Relaxed structures from a DFT study of an O vacancy near the interface of amorphous Al2O3 on amorphous InGaZn4O7

They can include metastable forms and reference structures, such as a clean host or a free molecule. Learned potentials proposed many of the starting structures, and made any amorphous part.

A periodic cell (Al52Ga11In11O154Zn44, charge +1, net moment 1 μB), relaxed in r2SCAN:
272
Lattice="11 0 0 0 11 0 0 0 25.5228" pbc="T T T"
Al 3.667 1.399 0.021
Zn 3.629 4.451 0.033
O 8.588 7.751 0.149
Zn 0.609 1.397 0.184
O 5.597 3.99 0.151
Al 10.718 4.617 0.364
Zn 2.24 7.01 0.42
Zn 5.122 8.646 0.397
Ga 6.684 0.506 0.527
Zn 10.533 7.912 0.454
O 7.041 9.735 0.585
In 7.574 5.805 0.675
O 3.237 8.872 0.789
Zn 8.653 2.313 1.419
O 3.018 5.618 1.433
O 6.028 7.208 1.42
O 3.994 1.904 1.678
O 10.459 1.567 1.791
O 6.915 1.366 2.125
O 7.794 3.977 2.051
O 10.883 4.483 2.146
O 0.916 7.602 2.096
In 7.779 8.439 2.128
In 5.747 3.205 2.273
Zn 4.491 6.518 2.391
O 8.696 6.574 2.528
Zn 1.397 5.681 2.608
Zn 2.411 8.897 2.643
Zn 10.694 10.892 2.724
Ga 3.093 0.968 3.019
O 9.58 9.33 2.968
O 1.691 10.696 2.968
Zn 0.352 2.773 3.172
O 4.895 4.87 3.311
Zn 10.542 7.67 3.539
In 8.977 4.809 3.637
O 3.82 7.9 3.636
O 7 9.592 3.655
O 2.184 2.415 3.794
O 4.426 10.974 3.795
Zn 6.353 0.625 3.862
O 5.526 2.499 4.367
Zn 5.315 8.943 4.419
O 1.968 5.449 4.474
Ga 8.685 10.005 4.632
O 10.226 3.352 4.713
In 3.454 3.828 4.658
O 10.305 0.175 4.753
Zn 5.786 5.737 4.814
O 0.998 8.425 4.853
O 9.983 6.337 5.018
Zn 1.105 10.395 4.986
Zn 2.647 7.26 5.096
O 7.599 4.998 5.271
O 7.694 0.423 5.387
O 6.402 7.383 5.53
Zn 4.319 0.518 5.672
In 0.391 4.814 5.788
Zn 9.456 1.576 5.898
Ga 8.178 6.847 5.905
O 8.955 8.662 5.888
O 2.437 0.221 6.124
O 4.678 4.66 6.073
In 6.475 3.229 6.162
O 5.066 9.72 6.193
In 10.838 8.016 6.587
O 1.859 3.537 6.701
O 3.251 7.654 6.884
Zn 6.645 10.765 6.924
O 5.405 1.443 7.011
Zn 1.515 1.623 6.978
O 8.261 2.498 7.139
Zn 5.32 8.071 7.173
Zn 2.865 9.581 7.255
O 0.551 6.191 7.455
O 10.739 1.4 7.631
O 8.684 6.778 7.745
O 0.896 9.355 7.72
Zn 4.644 5.085 7.95
O 6.22 3.986 8.207
Zn 2.257 6.863 8.331
Zn 4.238 1.192 8.549
Zn 9.763 2.84 8.545
O 5.574 6.719 8.487
O 6.855 9.687 8.499
Ga 1.993 3.771 8.561
Zn 7.06 2.302 8.726
Zn 0.095 10.796 8.688
Zn 7.289 5.553 8.775
O 3.913 10.266 8.763
Zn 10.22 5.671 8.891
O 2.588 2.09 9.045
O 3.077 5.148 9.116
In 8.391 8.444 9.096
O 0.392 3.99 9.418
O 8.771 4.407 9.404
O 9.586 10.046 9.788
O 5.766 1.361 9.858
O 8.651 1.915 10.069
O 2.188 7.685 10.07
Zn 5.716 10.222 10.083
O 10.274 7.031 10.328
Zn 5.491 7.228 10.333
O 7.454 7.068 10.364
In 2.901 9.599 10.438
O 1.214 10.92 10.399
Ga 8.531 0.252 10.793
Ga 8.43 3.502 11.109
Zn 3.354 5.189 11.117
In 2.197 1.683 11.182
Ga 0.867 7.225 11.234
O 4.717 8.775 11.16
Ga 5.394 2.429 11.277
O 6.616 3.814 11.299
Zn 0.399 4.25 11.377
O 7.138 10.315 11.439
O 3.773 0.27 11.479
Zn 8.802 6.487 11.537
Zn 10.875 10.064 11.479
O 3.765 3.292 11.553
O 9.605 4.718 11.916
O 4.84 6.127 11.913
O 0.481 2.466 12.134
O 1.601 5.697 12.113
O 9.537 0.104 12.406
O 0.57 8.594 12.39
Zn 6.296 5.161 12.661
O 8.354 2.43 12.851
Zn 4.549 7.837 12.886
O 5.524 1.651 13.092
Al 4.074 0.514 13.174
Ga 10.056 1.774 13.229
Zn 7.843 9.955 13.171
O 7.887 6.105 13.349
O 2.812 1.649 13.468
Zn 4.08 3.238 13.716
Zn 9.637 5.149 13.827
O 2.861 7.56 13.856
Al 1.936 6.052 14.036
Ga 6.996 2.382 14.079
Zn 10.647 8.409 14.081
O 8.729 8.493 14.091
Zn 1.357 2.569 14.218
O 6.183 4.046 14.324
O 2.588 4.41 14.327
O 5.858 8.251 14.297
O 3.934 10.149 14.257
O 10.367 3.498 14.447
O 0.148 6.434 14.394
Al 7.4 7.412 14.449
O 0.063 1.021 14.553
O 6.837 10.583 14.738
Al 2.724 8.93 14.948
O 1.05 9.39 15.196
Al 5.341 9.709 15.314
O 7.678 1.88 15.728
O 4.234 2.716 15.754
Al 0.15 10.819 15.798
Al 6.2 4.885 15.912
Al 7.874 0.165 16.01
O 4.498 5.359 16.037
O 7.02 6.519 15.956
Al 3.095 4.089 16.098
O 2.013 6.288 16.134
O 9.427 10.328 16.069
Al 10.692 3.504 16.15
Al 0.266 6.569 16.222
O 1.45 3.093 16.268
O 3.85 8.755 16.366
O 10.3 5.159 16.658
O 5.295 10.987 16.742
O 10.163 7.735 16.833
O 7.559 4.208 16.934
Al 4.782 1.708 17.046
O 0.756 0.47 17.241
O 7.206 8.93 17.247
Al 9.09 8.999 17.216
Al 3.526 6.22 17.345
O 9.78 2.688 17.359
Al 1.579 1.895 17.623
Al 7.904 2.435 17.559
Al 8.819 5.248 17.636
Al 6.647 7.255 17.564
O 7.702 0.362 17.818
O 3.09 4.554 17.893
O 3.285 1.565 17.973
O 6.05 2.52 18.057
Al 3.455 8.911 18.106
O 5.201 6.494 18.241
Al 6.177 10.382 18.203
O 7.905 6.508 18.496
O 2.751 7.357 18.527
O 9.437 9.607 18.818
O 5.13 9.021 18.869
O 2.614 10.175 18.93
O 1.095 2.926 18.971
Al 10.204 3.033 19.221
O 9.337 4.607 19.211
O 8.671 2.042 19.332
Al 9.005 0.29 19.389
O 5.298 0.426 19.48
Al 3.511 0.649 19.465
Al 2.544 4.136 19.52
Al 5.792 3.102 19.712
O 6.515 4.723 20.024
O 1.212 5.371 19.982
Al 5.284 5.994 19.968
O 3.964 2.983 20.121
O 0.808 8.492 20.071
Al 10.085 8.593 20.078
Al 8.257 5.648 20.178
Al 2.056 7.059 20.236
O 10.752 0.364 20.274
O 9.334 7.1 20.439
Al 1.315 10.213 20.359
O 3.673 5.575 20.532
Al 4.926 8.734 20.625
O 7.768 10.773 20.602
O 2.445 0.561 20.866
O 10.604 3.086 21.024
O 5.898 7.296 21.027
O 3.242 8.408 20.996
Al 6.213 0.47 21.089
O 6.022 2.221 21.237
Al 0.618 4.482 21.398
Al 10.827 1.479 21.735
O 9.635 9.248 21.678
O 5.299 10.042 21.682
Al 4.345 2.678 21.904
O 2.231 3.836 21.981
O 8.434 5.615 22.023
O 1.863 6.654 22.082
Al 9.082 7.366 22.184
Al 8.468 10.479 22.271
Al 3.334 5.389 22.45
O 1.005 10.124 22.379
O 9.283 1.143 22.531
Al 2.38 0.369 22.652
O 4.034 1.173 22.784
O 4.758 4.162 22.803
Al 2.961 8.101 22.756
O 7.66 8.052 22.93
O 6.868 0.379 22.959
O 1.126 1.683 22.998
O 10.84 4.885 22.953
O 4.267 6.898 23.042
Al 6.022 7.295 23.043
Al 9.017 4.638 23.344
O 10.483 7.528 23.276
O 7.614 3.438 23.387
Al 10.676 9.346 23.395
Al 5.077 10.564 23.434
Al 7.949 1.716 23.547
O 3.295 9.865 23.504
Al 0.868 6.385 23.659
Al 1.706 3.341 23.767
O 9.007 9.974 23.932
Al 6.1 4.295 23.976
O 2.343 5.142 24.047
O 6.591 5.961 24.145
O 5.79 8.894 24.1
O 1.979 7.875 24.229
Al 7.74 8.904 24.57
O 3.11 2.798 24.718
Al 2.158 9.597 25.031
O 5.089 0.43 25.093
O 0.471 3.232 25.108
O 9.117 4.769 25.123
O 0.343 9.547 25.111
O 8.03 1.499 25.265
O 2.221 0.373 25.438
O 0.385 6.175 25.424

A periodic cell (Al52Ga11In11O154Zn44, charge +2), relaxed in HSE06:
272
Lattice="11 0 0 0 11 0 0 0 25.5228" pbc="T T T"
Al 3.663 1.403 0.013
Zn 3.633 4.46 0.01
Zn 0.606 1.415 0.146
O 5.6 3.997 0.146
O 8.58 7.769 0.146
Al 10.723 4.638 0.333
Zn 2.243 7.017 0.382
Zn 10.534 7.929 0.396
Zn 5.124 8.659 0.372
Ga 6.687 0.52 0.501
O 7.037 9.751 0.567
In 7.586 5.835 0.654
O 3.233 8.874 0.767
Zn 8.657 2.329 1.391
O 3.026 5.641 1.411
O 6.039 7.223 1.408
O 4.001 1.907 1.672
O 10.47 1.589 1.785
O 7.813 4.003 2.045
O 6.915 1.38 2.102
O 10.898 4.51 2.111
O 0.909 7.615 2.093
In 7.776 8.461 2.099
In 5.774 3.219 2.239
Zn 4.49 6.543 2.366
O 8.692 6.604 2.538
Zn 1.402 5.707 2.572
Zn 2.4 8.913 2.606
Zn 10.684 10.918 2.72
Ga 3.092 0.985 3.008
O 9.56 9.36 2.95
O 1.689 10.715 2.987
Zn 0.356 2.817 3.145
O 4.909 4.885 3.273
Zn 10.515 7.691 3.512
In 8.975 4.841 3.629
O 3.811 7.916 3.624
O 6.985 9.593 3.624
O 4.413 0.023 3.824
O 2.203 2.45 3.776
Zn 6.333 0.655 3.851
O 5.574 2.551 4.332
Zn 5.325 8.935 4.413
O 1.978 5.452 4.452
In 3.483 3.857 4.57
Ga 8.652 9.999 4.604
O 10.247 3.427 4.674
O 10.269 0.178 4.752
Zn 5.796 5.7 4.809
O 0.966 8.427 4.856
O 9.989 6.341 5.02
Zn 1.066 10.393 4.98
Zn 2.625 7.287 5.07
O 7.61 5.01 5.273
O 7.664 0.395 5.388
O 6.369 7.362 5.523
Zn 4.249 0.448 5.71
In 0.406 4.833 5.754
O 8.934 8.641 5.834
Ga 8.145 6.852 5.902
Zn 9.401 1.485 5.967
O 4.641 4.636 6.046
O 2.366 0.207 6.159
In 6.447 3.204 6.164
O 5.064 9.693 6.188
In 10.79 7.977 6.556
O 1.76 3.541 6.738
O 3.182 7.655 6.884
Zn 6.599 10.759 6.93
O 5.347 1.439 6.991
Zn 1.474 1.627 7.021
O 8.22 2.482 7.141
Zn 5.237 8.034 7.145
Zn 2.747 9.562 7.301
O 0.505 6.171 7.44
O 10.693 1.368 7.662
O 8.665 6.828 7.741
O 0.79 9.316 7.713
Zn 4.617 5.083 7.933
O 6.2 3.999 8.17
Zn 2.202 6.851 8.343
O 5.543 6.718 8.481
O 6.861 9.748 8.539
Zn 4.207 1.183 8.561
Zn 9.735 2.816 8.581
Ga 1.946 3.776 8.581
Zn 0.053 10.76 8.723
Zn 7.032 2.34 8.756
Zn 7.27 5.561 8.769
O 3.847 10.262 8.752
Zn 10.193 5.671 8.919
O 2.544 2.091 9.041
O 3.049 5.142 9.105
In 8.342 8.46 9.112
O 0.354 3.994 9.438
O 8.737 4.397 9.401
O 9.551 10.025 9.818
O 5.725 1.38 9.86
O 8.61 1.914 10.088
O 2.145 7.707 10.066
Zn 5.704 10.243 10.12
O 7.441 7.064 10.348
Zn 5.475 7.223 10.335
O 10.266 7.012 10.353
In 2.892 9.597 10.449
O 1.205 10.906 10.413
Ga 8.517 0.25 10.814
Ga 8.402 3.499 11.13
Zn 3.336 5.177 11.136
In 2.182 1.671 11.194
O 4.699 8.776 11.151
Ga 5.364 2.429 11.296
O 6.591 3.807 11.305
Ga 0.855 7.227 11.257
Zn 0.373 4.251 11.408
O 3.753 0.266 11.488
O 3.731 3.277 11.537
Zn 8.781 6.494 11.548
Zn 10.87 10.074 11.519
O 7.123 10.331 11.466
O 9.573 4.712 11.923
O 4.828 6.128 11.906
O 0.472 2.457 12.127
O 1.59 5.696 12.113
O 9.528 0.125 12.409
O 0.539 8.586 12.407
Zn 6.279 5.158 12.674
O 8.341 2.436 12.871
Zn 4.537 7.837 12.895
O 5.505 1.658 13.099
Al 4.061 0.513 13.182
Ga 10.049 1.787 13.242
Zn 7.827 9.962 13.197
O 7.868 6.114 13.348
O 2.804 1.649 13.468
Zn 4.067 3.223 13.756
Zn 9.629 5.149 13.838
O 2.846 7.568 13.862
Ga 6.983 2.382 14.097
Al 1.933 6.057 14.076
Zn 10.64 8.408 14.119
O 8.717 8.488 14.084
Zn 1.355 2.545 14.257
O 6.162 4.043 14.332
O 2.586 4.414 14.339
O 5.85 8.259 14.296
O 3.925 10.15 14.26
O 0.142 6.428 14.403
O 10.366 3.497 14.455
Al 7.388 7.417 14.455
O 0.053 1.017 14.553
O 6.818 10.588 14.752
Al 2.714 8.936 14.958
O 1.047 9.408 15.206
Al 5.326 9.71 15.325
O 7.659 1.874 15.74
O 4.22 2.717 15.779
Al 0.138 10.83 15.811
Al 6.187 4.886 15.921
Al 7.85 0.16 16.03
O 4.488 5.36 16.048
O 7.005 6.517 15.952
Al 3.086 4.095 16.113
O 2.004 6.292 16.131
O 9.412 10.338 16.073
Al 10.686 3.517 16.159
Al 0.257 6.573 16.23
O 1.442 3.102 16.277
O 3.845 8.763 16.367
O 10.284 5.17 16.661
O 10.166 7.758 16.809
O 5.286 10.993 16.751
O 7.542 4.205 16.934
Al 4.776 1.711 17.07
O 0.742 0.494 17.243
O 7.202 8.929 17.245
Al 9.085 9.004 17.217
O 9.764 2.716 17.363
Al 3.525 6.222 17.353
Al 1.572 1.907 17.637
Al 7.895 2.434 17.567
Al 8.807 5.224 17.644
Al 6.65 7.253 17.561
O 7.69 0.358 17.829
O 3.078 4.564 17.898
O 3.276 1.57 17.991
O 6.047 2.526 18.071
Al 3.456 8.908 18.108
O 5.199 6.506 18.242
Al 6.168 10.384 18.206
O 7.909 6.504 18.485
O 2.747 7.358 18.524
O 9.435 9.608 18.817
O 5.125 9.028 18.873
O 2.602 10.165 18.923
O 1.085 2.942 18.975
Al 10.197 3.037 19.226
O 9.325 4.606 19.224
O 8.677 2.035 19.325
Al 9.004 0.287 19.391
O 5.289 0.429 19.479
Al 3.505 0.622 19.456
Al 2.538 4.146 19.523
Al 5.78 3.125 19.715
O 6.505 4.744 20.027
O 1.213 5.375 19.988
Al 5.277 6.013 19.97
O 3.965 3.024 20.127
O 0.804 8.491 20.074
Al 10.082 8.6 20.078
Al 8.249 5.661 20.176
Al 2.062 7.059 20.235
O 10.749 0.361 20.274
O 9.315 7.117 20.436
Al 1.309 10.21 20.361
O 3.666 5.602 20.535
Al 4.922 8.748 20.627
O 7.764 10.782 20.603
O 2.442 0.561 20.854
O 10.604 3.085 21.027
O 5.891 7.312 21.032
O 3.24 8.42 20.992
Al 6.21 0.484 21.081
O 6.013 2.232 21.231
Al 0.616 4.481 21.393
Al 10.831 1.475 21.729
O 9.631 9.257 21.677
O 5.295 10.06 21.678
Al 4.34 2.693 21.898
O 2.229 3.845 21.982
O 8.43 5.629 22.019
O 1.865 6.664 22.077
Al 9.075 7.377 22.178
Al 8.467 10.494 22.264
Al 3.33 5.402 22.443
O 1.003 10.137 22.366
O 9.286 1.149 22.529
Al 2.381 0.379 22.634
Al 2.962 8.11 22.744
O 4.026 1.189 22.779
O 4.753 4.168 22.812
O 10.836 4.9 22.942
O 7.656 8.054 22.931
O 6.867 0.395 22.952
O 1.128 1.686 22.995
O 4.264 6.909 23.044
Al 6.018 7.304 23.034
Al 9.017 4.654 23.334
O 10.477 7.54 23.269
O 7.62 3.452 23.387
Al 10.673 9.357 23.371
Al 5.072 10.583 23.421
Al 7.95 1.729 23.53
O 3.29 9.883 23.496
Al 0.865 6.397 23.635
Al 1.706 3.352 23.754
O 9.003 9.982 23.922
Al 6.104 4.305 23.97
O 2.341 5.154 24.041
O 5.789 8.91 24.084
O 6.584 5.972 24.15
O 1.971 7.894 24.207
Al 7.733 8.916 24.552
O 3.088 2.802 24.729
Al 2.155 9.612 25.008
O 5.087 0.443 25.083
O 0.456 3.246 25.081
O 9.116 4.796 25.113
O 0.341 9.566 25.087
O 8.03 1.513 25.248
O 0.389 6.194 25.404
O 2.218 0.376 25.462

A periodic cell (Al52Ga11In11O154Zn44, charge +2), relaxed in HSE06:
272
Lattice="11 0 0 0 11 0 0 0 25.5228" pbc="T T T"
Al 3.676 1.408 0.015
Zn 3.637 4.455 0.021
Zn 0.611 1.414 0.161
O 5.6 3.981 0.153
O 8.597 7.777 0.155
Al 10.732 4.635 0.337
Zn 2.25 7.025 0.4
Zn 10.547 7.931 0.41
Zn 5.135 8.669 0.378
Ga 6.7 0.523 0.51
O 7.046 9.752 0.572
In 7.603 5.838 0.661
O 3.244 8.884 0.777
Zn 8.663 2.33 1.403
O 3.03 5.64 1.415
O 6.046 7.224 1.404
O 4.007 1.908 1.673
O 10.471 1.584 1.791
O 7.813 4.002 2.045
O 6.923 1.378 2.113
O 10.9 4.508 2.112
O 0.914 7.618 2.088
In 7.777 8.46 2.105
In 5.777 3.217 2.248
Zn 4.501 6.539 2.364
O 8.692 6.599 2.533
Zn 1.402 5.704 2.57
Zn 2.406 8.916 2.619
Zn 10.678 10.914 2.728
Ga 3.09 0.984 3.003
O 9.559 9.352 2.957
O 1.685 10.716 2.98
Zn 0.353 2.815 3.146
O 4.911 4.884 3.275
Zn 10.517 7.683 3.507
In 8.966 4.84 3.633
O 3.818 7.911 3.619
O 6.983 9.584 3.635
O 4.41 0.02 3.816
O 2.199 2.45 3.762
Zn 6.331 0.645 3.856
O 5.569 2.543 4.335
O 1.974 5.453 4.445
Zn 5.324 8.922 4.433
In 3.471 3.856 4.566
Ga 8.649 9.989 4.616
O 10.237 3.424 4.666
O 10.262 0.17 4.756
Zn 5.781 5.717 4.815
O 0.973 8.425 4.837
O 9.982 6.34 5.011
Zn 1.065 10.391 4.98
Zn 2.635 7.282 5.065
O 7.596 5.015 5.265
O 7.658 0.383 5.401
O 6.36 7.367 5.554
Zn 4.246 0.466 5.699
In 0.399 4.829 5.739
O 8.93 8.631 5.847
Ga 8.134 6.843 5.911
Zn 9.387 1.474 5.976
O 4.629 4.641 6.033
O 2.365 0.212 6.145
In 6.436 3.209 6.161
O 5.036 9.702 6.187
In 10.797 7.982 6.536
O 1.76 3.523 6.697
O 3.2 7.652 6.867
Zn 6.578 10.762 6.937
O 5.338 1.441 6.994
Zn 1.448 1.608 7.016
O 8.209 2.495 7.133
Zn 5.277 8.082 7.211
Zn 2.769 9.56 7.275
O 0.493 6.172 7.412
O 10.671 1.349 7.656
O 8.629 6.797 7.749
O 0.802 9.32 7.685
Zn 4.601 5.11 7.904
O 6.17 4.009 8.158
Zn 2.201 6.838 8.291
Ga 1.921 3.761 8.54
O 5.5 6.723 8.53
O 6.794 9.659 8.503
Zn 4.189 1.19 8.565
Zn 9.706 2.8 8.586
O 3.85 10.26 8.744
Zn 0.026 10.733 8.71
Zn 7.014 2.366 8.756
Zn 7.222 5.557 8.809
Zn 10.118 5.653 8.849
O 2.506 2.08 9.024
O 3.026 5.121 9.07
In 8.324 8.436 9.129
O 0.301 4.002 9.338
O 8.683 4.381 9.43
O 9.512 10.023 9.791
O 5.707 1.401 9.851
O 2.14 7.694 10.009
O 8.561 1.901 10.07
Zn 5.676 10.244 10.103
O 10.189 6.999 10.286
O 7.406 7.061 10.375
Zn 5.45 7.225 10.397
In 2.88 9.592 10.432
O 1.186 10.846 10.398
Ga 8.486 0.245 10.811
Zn 3.377 5.173 11.048
Ga 0.797 7.216 11.116
In 2.116 1.639 11.176
Ga 8.354 3.458 11.16
O 4.656 8.789 11.172
Ga 5.337 2.426 11.304
O 6.547 3.822 11.337
Zn 0.292 4.17 11.311
O 3.754 0.32 11.424
O 3.677 3.271 11.547
Zn 8.738 6.439 11.548
Zn 10.843 10.086 11.534
O 7.086 10.319 11.451
O 0.323 2.353 11.904
O 9.545 4.688 11.928
O 1.529 5.639 11.96
O 4.772 6.143 11.955
O 0.515 8.528 12.328
O 9.479 0.096 12.394
Zn 6.204 5.149 12.747
O 8.333 2.383 12.86
Zn 4.452 7.95 12.953
Al 4.096 0.48 13.13
O 5.472 1.703 13.103
Ga 10.12 1.789 13.246
Zn 7.819 9.99 13.198
O 2.736 1.557 13.437
O 7.859 6.088 13.377
Zn 3.806 3.204 13.636
Al 1.852 5.952 13.739
O 2.767 7.458 13.834
Zn 9.53 4.982 13.857
Zn 10.57 8.253 13.95
Ga 6.986 2.378 14.108
O 8.695 8.478 14.08
O 4.011 10.147 14.177
O 5.827 8.22 14.327
O 0.008 0.655 14.42
O 6.277 4.058 14.41
O 2.655 4.56 14.407
O 0.152 6.319 14.371
O 10.28 3.334 14.457
Al 7.368 7.407 14.466
O 6.855 10.55 14.798
Zn 1.691 1.471 14.951
Al 5.277 9.713 15.287
Al 2.478 8.24 15.37
O 0.839 8.987 15.398
O 4.207 2.64 15.721
O 7.688 1.856 15.773
Al 0.074 10.556 15.77
Al 6.292 4.895 15.971
O 7.018 6.556 16.004
Al 7.857 0.135 16.089
Al 10.786 3.452 16.098
Al 3.186 4.068 16.089
O 1.537 3.028 16.232
O 4.562 5.33 16.155
Al 0.243 6.605 16.183
O 9.395 10.209 16.196
O 2.017 6.713 16.285
O 3.839 8.721 16.432
O 10.513 5.08 16.657
O 1.134 0.474 16.779
O 5.296 10.973 16.767
O 7.756 4.309 16.921
O 9.817 7.375 16.949
Al 4.833 1.703 17.047
O 9.931 2.583 17.331
O 7.154 8.905 17.339
Al 8.984 8.877 17.317
Al 8.004 2.559 17.515
Al 3.565 6.228 17.451
Al 1.643 1.888 17.639
Al 9.001 5.519 17.58
Al 6.613 7.236 17.62
O 7.704 0.305 17.882
O 2.992 4.588 17.863
O 3.344 1.598 18.007
O 6.101 2.599 18.003
Al 3.464 8.93 18.177
Al 6.168 10.368 18.227
O 5.196 6.491 18.329
O 7.864 6.529 18.574
O 2.806 7.374 18.633
O 9.484 9.588 18.829
O 5.11 9.051 18.936
O 2.582 10.218 18.928
O 1.135 2.886 18.978
O 9.428 4.679 19.133
Al 10.242 3.074 19.176
O 8.694 2.09 19.272
Al 8.98 0.309 19.357
O 5.324 0.469 19.481
Al 3.538 0.658 19.482
Al 2.562 4.14 19.529
Al 5.833 3.101 19.694
O 1.246 5.366 20
Al 5.323 5.983 20.043
O 3.999 3.018 20.115
O 6.548 4.713 20.051
O 0.833 8.501 20.1
Al 10.114 8.609 20.119
O 10.773 0.377 20.242
Al 8.301 5.634 20.15
Al 2.076 7.062 20.28
Al 1.34 10.215 20.411
O 9.376 7.106 20.453
O 3.699 5.578 20.57
O 7.795 10.806 20.613
Al 4.931 8.736 20.675
O 2.476 0.57 20.88
O 10.616 3.103 20.992
O 3.246 8.443 21.042
Al 6.235 0.49 21.093
O 5.9 7.307 21.087
O 6.041 2.236 21.234
Al 0.634 4.482 21.401
Al 10.844 1.495 21.705
O 9.646 9.268 21.697
O 5.315 10.074 21.686
Al 4.372 2.699 21.896
O 2.246 3.84 21.987
O 8.456 5.609 22.006
O 1.882 6.659 22.098
Al 9.091 7.356 22.188
Al 8.494 10.514 22.272
O 1.014 10.153 22.376
O 9.309 1.168 22.527
Al 3.345 5.392 22.464
Al 2.397 0.397 22.66
O 4.051 1.2 22.792
O 4.771 4.167 22.823
Al 2.983 8.109 22.782
O 6.891 0.401 22.959
O 1.132 1.7 22.985
O 10.851 4.889 22.95
O 7.682 8.032 22.956
O 4.276 6.901 23.08
Al 6.036 7.296 23.061
Al 9.028 4.648 23.338
O 10.495 7.54 23.275
O 7.632 3.449 23.397
Al 10.683 9.36 23.384
Al 5.088 10.591 23.431
Al 7.972 1.732 23.543
O 3.304 9.89 23.514
Al 0.877 6.392 23.65
Al 1.71 3.352 23.758
O 9.015 9.994 23.93
Al 6.117 4.295 23.987
O 2.348 5.15 24.051
O 5.805 8.913 24.086
O 6.604 5.96 24.166
O 1.978 7.898 24.225
Al 7.752 8.92 24.56
O 3.093 2.803 24.731
Al 2.164 9.618 25.023
O 5.102 0.446 25.091
O 0.463 3.241 25.088
O 9.127 4.796 25.115
O 0.351 9.572 25.096
O 8.047 1.511 25.259
O 0.397 6.192 25.412
O 2.227 0.385 25.452
